Relaxed structures from a DFT study of the gas-phase abstraction Ni(tmeda)Cl2 + CH3 → Ni(CH3N(CH3)CH2CHN(CH3)CH3)Cl2 + CH4; tmeda: tetramethylethylenediamine

They can include metastable forms and fragments. Learned potentials proposed many of the starting structures.

A free molecule (6 C, 2 Cl, 15 H, 2 N and 1 Ni atoms, doublet), relaxed in ωB97X-D3(BJ):
26
pbc="F F F"
Ni 0.073 -1.536 -0.566
C 1.038 1.13 -2.659
H 1.15 2.112 -3.142
H 2.025 0.723 -2.406
H 0.548 0.434 -3.361
N 0.236 1.26 -1.448
C -1.109 1.787 -1.634
H -1.448 2.309 -0.73
H -1.087 2.511 -2.459
H -1.812 0.969 -1.87
C 0.577 0.497 -0.387
H 1.654 0.319 -0.312
C -0.199 0.497 0.909
H 0.184 1.224 1.652
H -1.257 0.709 0.72
N -0.098 -0.899 1.399
C 1.132 -1.119 2.172
H 1.231 -2.19 2.393
H 2.009 -0.825 1.583
H 1.106 -0.547 3.119
C -1.283 -1.314 2.157
H -1.169 -2.368 2.446
H -1.403 -0.703 3.071
H -2.171 -1.223 1.518
Cl -2.03 -1.482 -1.229
Cl 2.104 -2.273 -0.938

The reactants' complex (7 C, 2 Cl, 19 H, 2 N and 1 Ni atoms, doublet), relaxed in ωB97X-D3(BJ):
31
pbc="F F F"
Ni -0.817 -2.346 0.117
C -1.038 -1.034 2.52
H -0.872 -2.045 2.916
H -0.837 -0.291 3.311
H -2.087 -0.935 2.202
N -0.154 -0.81 1.356
C 1.25 -0.995 1.762
H 1.366 -1.988 2.211
H 1.548 -0.217 2.488
H 1.907 -0.934 0.885
C -0.395 0.564 0.853
H -0.198 1.283 1.669
H -1.459 0.627 0.596
C 0.45 0.952 -0.355
H 1.505 1.039 -0.056
H 0.392 0.161 -1.128
N 0.031 2.248 -0.876
C -1.178 2.156 -1.685
H -1.992 1.679 -1.125
H -1.019 1.563 -2.611
H -1.506 3.168 -1.97
C 1.099 2.893 -1.624
H 1.405 2.313 -2.523
H 1.983 3.03 -0.983
H 0.765 3.886 -1.961
Cl -2.348 -1.388 -1.062
Cl -0.038 -4.078 1.158
C 0.433 -2.589 -1.368
H 0.245 -1.751 -2.045
H 1.418 -2.599 -0.891
H 0.143 -3.562 -1.78

The reactants' complex (7 C, 2 Cl, 19 H, 2 N and 1 Ni atoms, doublet), relaxed in ωB97X-D3(BJ):
31
pbc="F F F"
Ni 0.798 1.516 -2.016
C -1.143 -0.714 -1.733
H -2.119 -1.086 -1.374
H -1.155 -0.629 -2.826
H -0.365 -1.434 -1.448
N -0.852 0.606 -1.146
C -1.901 1.562 -1.564
H -1.65 2.564 -1.185
H -2.883 1.264 -1.155
H -1.955 1.589 -2.66
C -0.843 0.541 0.336
H -1.789 0.072 0.662
H -0.835 1.571 0.715
C 0.35 -0.195 0.941
H 1.215 0.48 0.902
H 0.614 -1.1 0.355
N 0.085 -0.528 2.335
C -0.704 -1.741 2.47
H -0.968 -1.901 3.527
H -0.16 -2.642 2.108
H -1.642 -1.66 1.901
C 1.311 -0.615 3.113
H 1.985 -1.428 2.764
H 1.066 -0.809 4.169
H 1.858 0.338 3.058
Cl 1.522 2.827 -0.46
Cl 0.455 1.116 -4.117
C 2.269 0.235 -1.92
H 1.863 -0.685 -2.352
H 2.529 0.182 -0.86
H 3.042 0.701 -2.541
